Relaxed structures from a DFT study of Cu substituting for Al at the metastable form of the Σ5 (310)[001] symmetric tilt grain boundary in θ-CuAl2

They can include metastable forms and reference structures, such as a clean host or a free molecule. Learned potentials proposed many of the starting structures, and made any amorphous part.

A periodic cell (Al111Cu57), relaxed in r2SCAN with the first 24 atoms held:
168
Lattice="9.5995 0 0 -2.3999 9.4891 0 0 0 26.8257" pbc="T T T"
Al 3.6 2.923 0.104
Al 8.4 2.923 0.104
Al -1.199 8.609 0.603
Al 3.6 8.609 0.603
Al 1.2 2.203 1.254
Al 6 2.203 1.254
Cu 0.021 4.552 1.333
Cu 2.38 4.552 1.333
Cu 4.82 4.552 1.333
Cu 7.179 4.552 1.333
Al 3.6 0.436 1.421
Al 8.4 0.436 1.421
Al 1.2 6.786 1.358
Al 6 6.786 1.358
Al 1.2 6.831 25.486
Al 6 6.831 25.486
Al 1.2 3.562 25.773
Al 6 3.562 25.773
Cu 0.025 1.041 26.032
Cu 2.376 1.041 26.032
Cu 4.824 1.041 26.032
Cu 7.175 1.041 26.032
Al -1.199 5.928 26.422
Al 3.6 5.928 26.422
Al 3.59 2.862 2.876
Al 8.389 2.862 2.876
Al -1.202 6.096 2.891
Al 3.597 6.096 2.891
Cu -0.004 8.317 2.974
Cu 2.396 8.312 2.979
Cu 4.795 8.317 2.975
Cu 7.195 8.312 2.978
Al 1.188 0.975 3.527
Al 5.987 0.975 3.527
Al 1.191 4.268 3.553
Al 5.99 4.268 3.553
Al 1.186 6.722 4.641
Al 5.984 6.722 4.64
Al 3.587 0.327 4.716
Al 8.388 0.327 4.718
Cu -0.02 2.599 5.058
Cu 2.384 2.595 5.06
Cu 4.779 2.599 5.059
Cu 7.184 2.595 5.06
Al -1.219 4.846 5.303
Al 3.58 4.847 5.304
Al -1.213 8.027 5.282
Al 3.585 8.029 5.285
Al 1.171 0.934 6.55
Al 5.971 0.936 6.554
Al 1.177 4.177 6.666
Al 5.975 4.178 6.667
Cu -0.027 6.408 6.909
Cu 2.373 6.413 6.907
Cu 4.773 6.409 6.907
Cu 7.173 6.412 6.902
Al 1.17 8.644 7.139
Al 5.967 8.643 7.144
Al 3.573 2.361 7.28
Al 8.372 2.362 7.279
Al 3.567 4.774 8.498
Al 8.362 4.775 8.497
Al -1.236 7.985 8.491
Al 3.568 7.987 8.494
Cu -0.04 0.71 8.775
Cu 2.372 0.709 8.772
Cu 4.76 0.71 8.78
Cu 7.17 0.715 8.779
Al 1.165 2.96 9.055
Al 5.964 2.967 9.061
Al 1.168 6.124 9.16
Al 5.969 6.123 9.157
Al 3.564 2.221 10.444
Al 8.358 2.222 10.444
Al 1.17 8.546 10.363
Al 5.965 8.549 10.353
Cu -0.046 4.48 10.751
Cu 2.367 4.477 10.753
Cu 4.756 4.491 10.765
Cu 7.164 4.489 10.765
Al 1.174 0.345 10.936
Al -1.231 6.795 10.869
Al 3.568 6.795 10.873
Al 5.959 0.365 10.95
Al 1.151 2.667 12.064
Al 5.95 2.696 12.087
Al 1.166 5.893 12.409
Al 5.964 5.965 12.398
Cu -0.007 8.433 12.633
Cu 2.346 8.436 12.638
Cu 4.795 8.477 12.611
Cu 7.144 8.478 12.612
Al 3.531 3.57 12.997
Al 8.372 3.567 12.998
Al -1.287 6.589 13.568
Al 3.62 6.595 13.574
Al 3.574 0.865 14.032
Al 8.373 0.856 14.018
Cu 5.969 7.156 14.63
Cu -0.015 4.938 14.745
Cu 2.346 4.945 14.749
Cu 4.78 4.865 14.739
Cu 7.15 4.867 14.746
Al 1.164 7.289 14.68
Al 1.168 2.695 14.771
Al 5.977 2.652 14.781
Al -1.278 9.038 14.832
Al 3.62 9.041 14.836
Al 3.563 3.376 16.313
Al 8.375 3.376 16.315
Al -1.26 6.604 16.284
Al 3.606 6.604 16.287
Cu 7.18 1.15 16.403
Cu -0.031 1.158 16.388
Cu 2.369 1.154 16.379
Cu 4.775 1.153 16.395
Al 5.974 8.428 16.779
Al 5.967 5.219 16.941
Al 1.171 5.21 16.967
Al 1.174 8.51 16.951
Al 1.179 2.751 18.046
Al 5.983 2.762 18.045
Al -1.255 9.148 18.113
Al 3.604 9.142 18.12
Cu -0.026 6.891 18.462
Cu 2.384 6.884 18.462
Cu 4.783 6.894 18.464
Cu 7.177 6.891 18.461
Al 3.579 1.453 18.692
Al 8.383 1.451 18.691
Al 3.589 4.643 18.709
Al 8.384 4.643 18.709
Al 1.192 8.55 19.957
Al 5.992 8.552 19.951
Al 1.186 5.311 20.073
Al 5.986 5.311 20.068
Cu -0.006 3.077 20.312
Cu 2.392 3.081 20.313
Cu 4.793 3.077 20.308
Cu 7.192 3.085 20.314
Al 1.196 0.844 20.537
Al 6 0.846 20.537
Al -1.212 7.132 20.684
Al 3.591 7.134 20.683
Al 3.596 1.501 21.885
Al 8.397 1.499 21.882
Al 3.6 4.719 21.902
Al 8.402 4.721 21.901
Cu -0.007 8.781 22.177
Cu 2.405 8.786 22.18
Cu 4.793 8.782 22.178
Cu 7.205 8.784 22.181
Al 1.199 6.535 22.459
Al 5.999 6.535 22.458
Al 1.198 3.375 22.568
Al 5.996 3.377 22.567
Al 1.201 0.946 23.759
Al 5.999 0.948 23.758
Al -1.197 7.29 23.865
Al 3.602 7.289 23.864
Al 3.602 2.708 24.243
Al 8.402 2.707 24.24
Cu -0.005 5.027 24.169
Cu 2.409 5.025 24.168
Cu 4.795 5.027 24.169
Cu 7.209 5.024 24.166
Al 1.199 9.151 24.341
Al 5.998 9.152 24.34

A periodic cell (Al111Cu57), relaxed in r2SCAN with the first 24 atoms held:
168
Lattice="9.5995 0 0 -2.3999 9.4891 0 0 0 26.8257" pbc="T T T"
Al 3.6 2.923 0.104
Al 8.4 2.923 0.104
Al -1.199 8.609 0.603
Al 3.6 8.609 0.603
Al 1.2 2.203 1.254
Al 6 2.203 1.254
Cu 0.021 4.552 1.333
Cu 2.38 4.552 1.333
Cu 4.82 4.552 1.333
Cu 7.179 4.552 1.333
Al 3.6 0.436 1.421
Al 8.4 0.436 1.421
Al 1.2 6.786 1.358
Al 6 6.786 1.358
Al 1.2 6.831 25.486
Al 6 6.831 25.486
Al 1.2 3.562 25.773
Al 6 3.562 25.773
Cu 0.025 1.041 26.032
Cu 2.376 1.041 26.032
Cu 4.824 1.041 26.032
Cu 7.175 1.041 26.032
Al -1.199 5.928 26.422
Al 3.6 5.928 26.422
Al 3.59 2.864 2.878
Al 8.388 2.864 2.879
Al -1.203 6.102 2.887
Al 3.597 6.102 2.888
Cu -0.005 8.325 2.974
Cu 2.395 8.319 2.978
Cu 4.795 8.324 2.976
Cu 7.194 8.318 2.979
Al 1.185 0.984 3.533
Al 5.987 0.984 3.532
Al 1.19 4.277 3.556
Al 5.991 4.277 3.554
Al 1.184 6.735 4.633
Al 5.984 6.733 4.639
Al 3.587 0.337 4.721
Al 8.385 0.336 4.722
Cu -0.023 2.61 5.066
Cu 2.383 2.606 5.065
Cu 4.779 2.61 5.061
Cu 7.181 2.606 5.064
Al -1.224 4.86 5.302
Al 3.583 4.86 5.301
Al -1.214 8.048 5.282
Al 3.586 8.05 5.282
Al 1.17 0.952 6.571
Al 5.97 0.954 6.569
Al 1.176 4.198 6.662
Al 5.972 4.196 6.669
Cu -0.028 6.434 6.893
Cu 2.372 6.44 6.889
Cu 4.773 6.434 6.905
Cu 7.17 6.437 6.905
Al 1.168 8.674 7.154
Al 5.968 8.674 7.151
Al 3.569 2.371 7.284
Al 8.374 2.367 7.286
Al 3.567 4.795 8.469
Al 8.356 4.795 8.471
Al -1.234 8.023 8.479
Al 3.565 8.025 8.474
Cu -0.038 0.727 8.81
Cu 2.364 0.735 8.805
Cu 4.758 0.743 8.804
Cu 7.171 0.74 8.807
Al 1.162 2.982 9.07
Al 5.963 2.984 9.067
Al 1.168 6.175 9.129
Al 5.964 6.144 9.158
Al 1.149 8.596 10.371
Al 5.977 8.577 10.373
Al 3.526 2.258 10.453
Al 8.396 2.258 10.459
Cu -0.057 4.546 10.677
Cu 2.371 4.54 10.679
Cu 4.746 4.493 10.757
Cu 7.167 4.488 10.76
Al -1.21 6.823 10.828
Al 3.535 6.823 10.826
Al 5.963 0.398 10.986
Al 1.162 0.492 11.052
Cu 1.142 2.785 11.988
Al 5.942 2.745 12.128
Al 5.96 5.997 12.296
Al 1.159 5.745 12.439
Cu -0.015 8.424 12.618
Cu 2.34 8.431 12.628
Cu 4.785 8.432 12.628
Cu 7.147 8.43 12.627
Al 3.418 3.495 12.957
Al 8.472 3.491 12.968
Al -1.234 6.514 13.494
Al 3.557 6.518 13.496
Al 3.581 0.823 14.038
Al 8.358 0.817 14.044
Al 1.162 2.596 14.596
Cu -0.018 4.874 14.74
Cu 2.341 4.878 14.743
Cu 4.778 4.854 14.685
Cu 7.145 4.863 14.698
Al 1.16 7.243 14.654
Al 5.96 7.212 14.663
Al 5.974 2.642 14.812
Al -1.235 8.985 14.845
Al 3.568 8.992 14.856
Al 3.56 3.351 16.297
Al 8.375 3.351 16.302
Al -1.229 6.565 16.274
Al 3.574 6.561 16.275
Cu -0.021 1.146 16.364
Cu 2.365 1.141 16.357
Cu 4.768 1.131 16.398
Cu 7.175 1.127 16.401
Al 5.967 5.174 16.931
Al 1.173 8.475 16.924
Al 5.977 8.474 16.918
Al 1.168 5.184 16.958
Al 1.181 2.733 18.038
Al 5.981 2.734 18.045
Al -1.226 9.127 18.109
Al 3.576 9.12 18.127
Cu -0.023 6.866 18.462
Cu 2.383 6.858 18.461
Cu 4.78 6.858 18.456
Cu 7.181 6.856 18.454
Al 3.576 1.434 18.686
Al 8.384 1.433 18.688
Al 3.586 4.612 18.699
Al 8.386 4.615 18.702
Al 1.194 8.527 19.954
Al 5.993 8.525 19.952
Al 1.186 5.286 20.067
Al 5.985 5.288 20.067
Cu -0.006 3.056 20.308
Cu 2.393 3.062 20.31
Cu 4.794 3.057 20.307
Cu 7.192 3.063 20.312
Al 1.199 0.825 20.53
Al 6 0.826 20.537
Al -1.211 7.116 20.681
Al 3.592 7.114 20.682
Al 3.597 1.485 21.884
Al 8.398 1.485 21.886
Al 3.602 4.704 21.898
Al 8.401 4.705 21.898
Cu -0.006 8.768 22.175
Cu 2.406 8.77 22.18
Cu 4.793 8.767 22.177
Cu 7.206 8.772 22.177
Al 1.2 6.52 22.453
Al 5.999 6.521 22.453
Al 1.198 3.368 22.566
Al 5.998 3.368 22.567
Al 1.2 0.937 23.757
Al 6 0.938 23.757
Al -1.197 7.282 23.862
Al 3.603 7.281 23.866
Al 3.602 2.703 24.239
Al 8.401 2.702 24.24
Cu -0.005 5.021 24.167
Cu 2.409 5.019 24.166
Cu 4.795 5.021 24.167
Cu 7.209 5.02 24.165
Al 1.199 9.148 24.339
Al 5.999 9.148 24.339

A periodic cell (Al111Cu57), relaxed in r2SCAN with the first 24 atoms held:
168
Lattice="9.5995 0 0 -2.3999 9.4891 0 0 0 26.8257" pbc="T T T"
Al 3.6 2.923 0.104
Al 8.4 2.923 0.104
Al -1.199 8.609 0.603
Al 3.6 8.609 0.603
Al 1.2 2.203 1.254
Al 6 2.203 1.254
Cu 0.021 4.552 1.333
Cu 2.38 4.552 1.333
Cu 4.82 4.552 1.333
Cu 7.179 4.552 1.333
Al 3.6 0.436 1.421
Al 8.4 0.436 1.421
Al 1.2 6.786 1.358
Al 6 6.786 1.358
Al 1.2 6.831 25.486
Al 6 6.831 25.486
Al 1.2 3.562 25.773
Al 6 3.562 25.773
Cu 0.025 1.041 26.032
Cu 2.376 1.041 26.032
Cu 4.824 1.041 26.032
Cu 7.175 1.041 26.032
Al -1.199 5.928 26.422
Al 3.6 5.928 26.422
Al 3.591 2.869 2.876
Al 8.387 2.868 2.876
Al -1.203 6.104 2.89
Al 3.597 6.105 2.884
Cu -0.005 8.327 2.969
Cu 2.395 8.322 2.977
Cu 4.794 8.327 2.974
Cu 7.194 8.322 2.974
Al 1.185 0.987 3.532
Al 5.986 0.988 3.533
Al 1.19 4.289 3.552
Al 5.991 4.288 3.554
Al 1.185 6.744 4.638
Al 5.984 6.742 4.64
Al 3.587 0.345 4.711
Al 8.384 0.347 4.713
Cu -0.022 2.626 5.055
Cu 2.384 2.617 5.053
Cu 4.78 2.618 5.06
Cu 7.181 2.619 5.063
Al -1.221 4.875 5.309
Al 3.58 4.867 5.298
Al -1.215 8.053 5.272
Al 3.587 8.057 5.281
Al 1.17 0.967 6.544
Al 5.973 0.964 6.565
Al 1.176 4.207 6.659
Al 5.976 4.206 6.671
Cu -0.024 6.448 6.909
Cu 2.376 6.441 6.891
Cu 4.769 6.436 6.897
Cu 7.169 6.452 6.912
Al 1.186 8.68 7.138
Al 5.955 8.687 7.137
Al 3.574 2.383 7.274
Al 8.371 2.393 7.278
Al -1.235 8.056 8.42
Al 3.574 4.795 8.481
Al 8.354 4.805 8.48
Al 3.572 8.028 8.48
Cu 4.766 0.74 8.803
Cu -0.047 0.768 8.756
Cu 2.378 0.764 8.751
Cu 7.166 0.753 8.807
Al 1.164 2.977 9.054
Al 5.966 2.999 9.076
Al 1.193 6.12 9.145
Al 5.941 6.149 9.153
Al 3.552 2.24 10.419
Al 8.381 2.249 10.437
Al 1.187 8.582 10.359
Al 5.938 8.589 10.366
Cu -1.234 9.267 10.634
Cu 2.363 4.448 10.719
Cu -0.034 4.47 10.712
Cu 4.742 4.501 10.763
Cu 7.176 4.519 10.755
Al -1.17 6.771 10.823
Al 3.521 6.804 10.823
Al 5.958 0.448 11.021
Al 5.961 2.818 12.179
Al 5.971 6.061 12.253
Al 1.135 1.433 12.408
Al 1.161 5.751 12.43
Cu 2.341 8.399 12.618
Cu 4.78 8.437 12.63
Cu -0.016 8.512 12.655
Cu 7.141 8.534 12.665
Al 3.315 3.436 12.922
Al 8.599 3.444 12.928
Al 3.57 6.507 13.491
Al -1.238 6.567 13.5
Al 3.583 0.827 14.074
Al 8.346 0.838 14.087
Cu 7.148 4.849 14.644
Al 1.166 7.244 14.649
Cu 4.781 4.82 14.651
Cu -0.02 4.88 14.703
Cu 2.348 4.861 14.717
Al 5.958 7.204 14.66
Al 5.975 2.631 14.842
Al 1.164 2.652 14.82
Al -1.236 9.017 14.894
Al 3.566 8.964 14.86
Al 3.575 3.344 16.307
Al 8.361 3.352 16.294
Al -1.226 6.532 16.269
Al 3.575 6.527 16.269
Cu -0.028 1.132 16.445
Cu 2.372 1.124 16.438
Cu 4.767 1.11 16.403
Cu 7.174 1.109 16.407
Al 1.171 5.171 16.945
Al 5.969 5.152 16.909
Al 1.171 8.453 16.931
Al 5.981 8.455 16.928
Al 1.182 2.738 18.064
Al 5.98 2.724 18.05
Al 3.576 9.098 18.134
Al -1.225 9.104 18.153
Cu 7.183 6.831 18.449
Cu -0.022 6.844 18.462
Cu 2.385 6.84 18.459
Cu 4.782 6.836 18.452
Al 3.581 1.424 18.71
Al 8.379 1.417 18.716
Al 3.588 4.597 18.706
Al 8.387 4.594 18.7
Al 1.194 8.508 19.959
Al 5.994 8.503 19.957
Al 1.187 5.273 20.068
Al 5.986 5.274 20.068
Cu -0.007 3.047 20.32
Cu 4.793 3.046 20.315
Cu 2.393 3.053 20.326
Cu 7.192 3.052 20.316
Al 6 0.813 20.541
Al 1.2 0.816 20.555
Al -1.21 7.106 20.682
Al 3.594 7.104 20.681
Al 3.601 1.473 21.893
Al 8.395 1.473 21.892
Al 3.602 4.697 21.903
Al 8.399 4.696 21.903
Cu -0.004 8.754 22.183
Cu 2.406 8.759 22.184
Cu 4.794 8.755 22.181
Cu 7.205 8.757 22.186
Al 1.2 6.511 22.454
Al 6.001 6.51 22.452
Al 1.197 3.363 22.574
Al 5.998 3.363 22.569
Al 1.2 0.929 23.758
Al 6.001 0.932 23.756
Al -1.199 7.275 23.871
Al 3.605 7.276 23.869
Al 3.6 2.699 24.241
Al 8.4 2.697 24.241
Cu -0.005 5.016 24.169
Cu 2.409 5.016 24.168
Cu 4.795 5.016 24.169
Cu 7.208 5.015 24.167
Al 1.2 9.148 24.342
Al 5.999 9.145 24.343

A periodic cell (Al111Cu57), relaxed in r2SCAN with the first 24 atoms held:
168
Lattice="9.5995 0 0 -2.3999 9.4891 0 0 0 26.8257" pbc="T T T"
Al 3.6 2.923 0.104
Al 8.4 2.923 0.104
Al -1.199 8.609 0.603
Al 3.6 8.609 0.603
Al 1.2 2.203 1.254
Al 6 2.203 1.254
Cu 0.021 4.552 1.333
Cu 2.38 4.552 1.333
Cu 4.82 4.552 1.333
Cu 7.179 4.552 1.333
Al 3.6 0.436 1.421
Al 8.4 0.436 1.421
Al 1.2 6.786 1.358
Al 6 6.786 1.358
Al 1.2 6.831 25.486
Al 6 6.831 25.486
Al 1.2 3.562 25.773
Al 6 3.562 25.773
Cu 0.025 1.041 26.032
Cu 2.376 1.041 26.032
Cu 4.824 1.041 26.032
Cu 7.175 1.041 26.032
Al -1.199 5.928 26.422
Al 3.6 5.928 26.422
Al 3.59 2.865 2.877
Al 8.388 2.864 2.877
Al -1.203 6.101 2.887
Al 3.598 6.103 2.887
Cu -0.005 8.324 2.973
Cu 2.395 8.319 2.978
Cu 4.795 8.324 2.977
Cu 7.194 8.317 2.981
Al 1.185 0.985 3.531
Al 5.987 0.986 3.531
Al 1.191 4.279 3.553
Al 5.991 4.279 3.554
Al 1.186 6.733 4.637
Al 5.984 6.734 4.645
Al 3.587 0.343 4.71
Al 8.386 0.338 4.719
Cu -0.023 2.613 5.061
Cu 2.384 2.609 5.062
Cu 4.777 2.615 5.063
Cu 7.182 2.608 5.066
Al -1.226 4.861 5.304
Al 3.582 4.862 5.305
Al -1.215 8.045 5.282
Al 3.587 8.047 5.284
Al 1.168 0.958 6.557
Al 5.971 0.958 6.56
Al 1.174 4.2 6.659
Al 5.974 4.192 6.677
Cu -0.03 6.427 6.896
Cu 2.374 6.432 6.895
Cu 4.776 6.427 6.916
Cu 7.167 6.43 6.914
Al 1.169 8.671 7.138
Al 5.966 8.674 7.145
Al 3.573 2.392 7.288
Al 8.37 2.39 7.287
Al -1.233 8.039 8.439
Al 3.563 8.045 8.438
Al 3.573 4.8 8.512
Al 8.354 4.797 8.511
Cu -0.043 0.74 8.789
Cu 2.372 0.742 8.779
Cu 4.758 0.748 8.787
Cu 7.167 0.75 8.793
Al 1.167 2.987 9.052
Al 5.96 3.01 9.094
Al 1.167 6.14 9.137
Al 5.966 6.127 9.19
Al 8.354 2.268 10.438
Al 1.168 8.56 10.351
Al 5.96 8.621 10.387
Al 3.565 2.251 10.457
Al 3.581 6.848 10.748
Cu -0.045 4.502 10.752
Cu 2.366 4.497 10.755
Cu 4.744 4.518 10.828
Cu 7.171 4.515 10.827
Al -1.251 6.846 10.752
Al 1.191 0.363 10.952
Al 5.935 0.382 10.97
Cu 5.964 6.418 11.917
Al 1.15 2.701 12.057
Al 5.951 2.721 12.083
Al 1.16 6.014 12.272
Cu -0.02 8.365 12.623
Cu 2.352 8.361 12.628
Cu 4.767 8.516 12.656
Cu 7.16 8.52 12.657
Al 3.553 3.422 13.067
Al 8.35 3.449 13.062
Al 3.686 6.343 13.285
Al -1.36 6.356 13.295
Al 3.573 0.757 14.052
Al 8.364 0.816 14.087
Al 5.958 7.127 14.508
Al 1.165 7.2 14.629
Cu -0.024 4.908 14.71
Cu 2.349 4.901 14.708
Al 5.975 2.63 14.796
Al 1.162 2.654 14.778
Cu 4.771 4.837 14.796
Cu 7.156 4.852 14.809
Al -1.242 8.963 14.836
Al 3.573 8.96 14.842
Al -1.233 6.582 16.245
Al 3.577 6.573 16.243
Al 3.538 3.332 16.323
Al 8.394 3.332 16.322
Cu -0.028 1.115 16.399
Cu 2.368 1.111 16.382
Cu 4.771 1.115 16.395
Cu 7.171 1.11 16.41
Al 5.973 8.412 16.815
Al 1.168 5.185 16.934
Al 1.173 8.454 16.908
Al 5.968 5.176 16.977
Al 1.178 2.731 18.037
Al 5.982 2.716 18.051
Al -1.238 9.112 18.116
Al 3.584 9.106 18.12
Cu 4.778 6.864 18.449
Cu 7.18 6.861 18.446
Cu 2.381 6.85 18.452
Cu -0.023 6.857 18.455
Al 3.577 1.422 18.692
Al 8.383 1.422 18.698
Al 3.584 4.616 18.707
Al 8.388 4.617 18.708
Al 1.191 8.517 19.952
Al 5.993 8.518 19.951
Al 1.187 5.289 20.072
Al 5.984 5.287 20.062
Cu -0.005 3.055 20.309
Cu 2.391 3.058 20.31
Cu 4.793 3.052 20.309
Cu 7.193 3.062 20.317
Al 1.199 0.821 20.536
Al 6 0.823 20.536
Al -1.211 7.116 20.677
Al 3.591 7.115 20.676
Al 3.596 1.482 21.885
Al 8.399 1.48 21.883
Al 3.601 4.703 21.896
Al 8.403 4.704 21.897
Cu -0.006 8.764 22.177
Cu 2.405 8.769 22.178
Cu 4.793 8.764 22.179
Cu 7.205 8.767 22.181
Al 5.999 6.518 22.45
Al 1.199 6.519 22.455
Al 1.198 3.366 22.565
Al 5.997 3.365 22.567
Al 1.201 0.936 23.756
Al 5.999 0.936 23.757
Al -1.197 7.28 23.864
Al 3.6 7.278 23.861
Al 3.603 2.7 24.24
Al 8.401 2.698 24.24
Cu -0.005 5.019 24.168
Cu 2.409 5.017 24.165
Cu 4.796 5.019 24.166
Cu 7.209 5.018 24.164
Al 1.2 9.148 24.339
Al 5.999 9.149 24.34

A periodic cell (Al111Cu57), relaxed in r2SCAN with the first 24 atoms held:
168
Lattice="9.5995 0 0 -2.3999 9.4891 0 0 0 26.8257" pbc="T T T"
Al 3.6 2.923 0.104
Al 8.4 2.923 0.104
Al -1.199 8.609 0.603
Al 3.6 8.609 0.603
Al 1.2 2.203 1.254
Al 6 2.203 1.254
Cu 0.021 4.552 1.333
Cu 2.38 4.552 1.333
Cu 4.82 4.552 1.333
Cu 7.179 4.552 1.333
Al 3.6 0.436 1.421
Al 8.4 0.436 1.421
Al 1.2 6.786 1.358
Al 6 6.786 1.358
Al 1.2 6.831 25.486
Al 6 6.831 25.486
Al 1.2 3.562 25.773
Al 6 3.562 25.773
Cu 0.025 1.041 26.032
Cu 2.376 1.041 26.032
Cu 4.824 1.041 26.032
Cu 7.175 1.041 26.032
Al -1.199 5.928 26.422
Al 3.6 5.928 26.422
Al 3.586 2.868 2.88
Al 8.387 2.867 2.878
Al -1.202 6.107 2.885
Al 3.597 6.107 2.885
Cu -0.006 8.331 2.977
Cu 2.393 8.325 2.982
Cu 4.793 8.331 2.973
Cu 7.194 8.324 2.978
Al 1.183 0.993 3.536
Al 5.982 0.993 3.536
Al 1.188 4.285 3.554
Al 5.989 4.286 3.553
Al 1.179 6.743 4.635
Al 5.984 6.745 4.633
Al 3.583 0.348 4.725
Al 8.384 0.348 4.717
Cu -0.026 2.624 5.065
Cu 2.378 2.619 5.068
Cu 4.773 2.626 5.066
Cu 7.178 2.618 5.066
Al -1.225 4.873 5.304
Al 3.573 4.873 5.301
Al -1.218 8.064 5.284
Al 3.583 8.067 5.279
Al 1.168 0.971 6.573
Al 5.956 0.98 6.575
Al 1.172 4.211 6.67
Al 5.968 4.21 6.669
Cu 4.769 6.446 6.888
Cu -0.035 6.451 6.903
Cu 2.363 6.456 6.888
Cu 7.168 6.451 6.898
Al 5.973 8.693 7.145
Al 1.147 8.704 7.16
Al 3.562 2.404 7.295
Al 8.367 2.394 7.285
Al 3.556 8.097 8.377
Al 3.552 4.824 8.487
Al 8.355 4.802 8.487
Al -1.24 8.046 8.478
Cu -0.047 0.756 8.799
Cu 2.362 0.777 8.827
Cu 4.744 0.784 8.834
Cu 7.16 0.769 8.8
Al 1.171 3.014 9.086
Al 5.933 3.012 9.078
Al 1.148 6.178 9.134
Al 5.968 6.16 9.134
Al 1.15 8.611 10.369
Al 5.962 8.597 10.363
Al 8.353 2.255 10.463
Al 3.54 2.288 10.558
Cu 7.151 4.478 10.749
Al 3.575 6.919 10.682
Cu -0.063 4.505 10.75
Cu 2.365 4.584 10.768
Cu 4.729 4.577 10.767
Al -1.277 6.836 10.813
Al 1.133 0.432 11
Al 5.975 0.401 11.008
Al 1.214 2.804 12.125
Al 5.841 2.772 12.125
Al 1.076 6.178 12.118
Al 6.044 6.052 12.242
Cu 4.761 8.335 12.63
Cu 2.364 8.368 12.637
Cu 7.132 8.444 12.639
Cu -0.013 8.483 12.639
Cu 3.527 3.297 13.008
Al 8.328 3.475 13.012
Al 3.538 6.125 13.141
Al -1.219 6.545 13.528
Al 8.353 0.798 14.038
Al 3.595 0.878 14.006
Al 1.253 7.138 14.613
Al 5.877 7.164 14.636
Cu 2.357 4.817 14.738
Cu 4.782 4.818 14.699
Cu -0.018 4.852 14.72
Cu 7.15 4.876 14.723
Al 1.194 2.624 14.81
Al 5.972 2.619 14.809
Al 3.552 8.943 14.831
Al -1.216 8.998 14.842
Al 3.573 6.516 16.233
Al 3.584 3.307 16.298
Al 8.37 3.329 16.308
Al -1.222 6.557 16.271
Cu -0.023 1.103 16.39
Cu 2.385 1.083 16.402
Cu 4.779 1.088 16.399
Cu 7.178 1.096 16.392
Al 1.176 5.146 16.939
Al 5.965 5.146 16.934
Al 1.188 8.416 16.884
Al 5.977 8.435 16.9
Al 1.191 2.701 18.045
Al 5.987 2.702 18.043
Al -1.215 9.09 18.124
Al 3.578 9.085 18.118
Cu 2.388 6.823 18.448
Cu 4.78 6.832 18.448
Cu 7.184 6.831 18.449
Cu -0.015 6.833 18.451
Al 3.59 1.402 18.696
Al 8.386 1.405 18.695
Al 3.592 4.586 18.692
Al 8.389 4.592 18.703
Al 1.198 8.495 19.95
Al 5.996 8.496 19.951
Al 1.192 5.265 20.066
Al 5.989 5.269 20.069
Cu -0.002 3.035 20.308
Cu 2.399 3.042 20.312
Cu 4.8 3.038 20.308
Cu 7.197 3.043 20.314
Al 1.204 0.805 20.535
Al 6.003 0.803 20.531
Al -1.207 7.1 20.678
Al 3.595 7.098 20.675
Al 3.603 1.467 21.883
Al 8.401 1.468 21.885
Al 3.606 4.69 21.896
Al 8.404 4.692 21.895
Cu -0.003 8.751 22.176
Cu 2.409 8.755 22.179
Cu 4.796 8.752 22.177
Cu 7.208 8.755 22.179
Al 1.201 6.506 22.449
Al 6.001 6.508 22.451
Al 1.202 3.359 22.565
Al 6.001 3.359 22.567
Al 1.201 0.927 23.756
Al 6.002 0.927 23.756
Al -1.195 7.272 23.866
Al 3.605 7.271 23.863
Al 3.602 2.695 24.238
Al 8.403 2.694 24.238
Cu -0.003 5.014 24.166
Cu 2.41 5.013 24.166
Cu 4.797 5.013 24.167
Cu 7.211 5.013 24.166
Al 1.201 9.145 24.339
Al 6.001 9.145 24.339
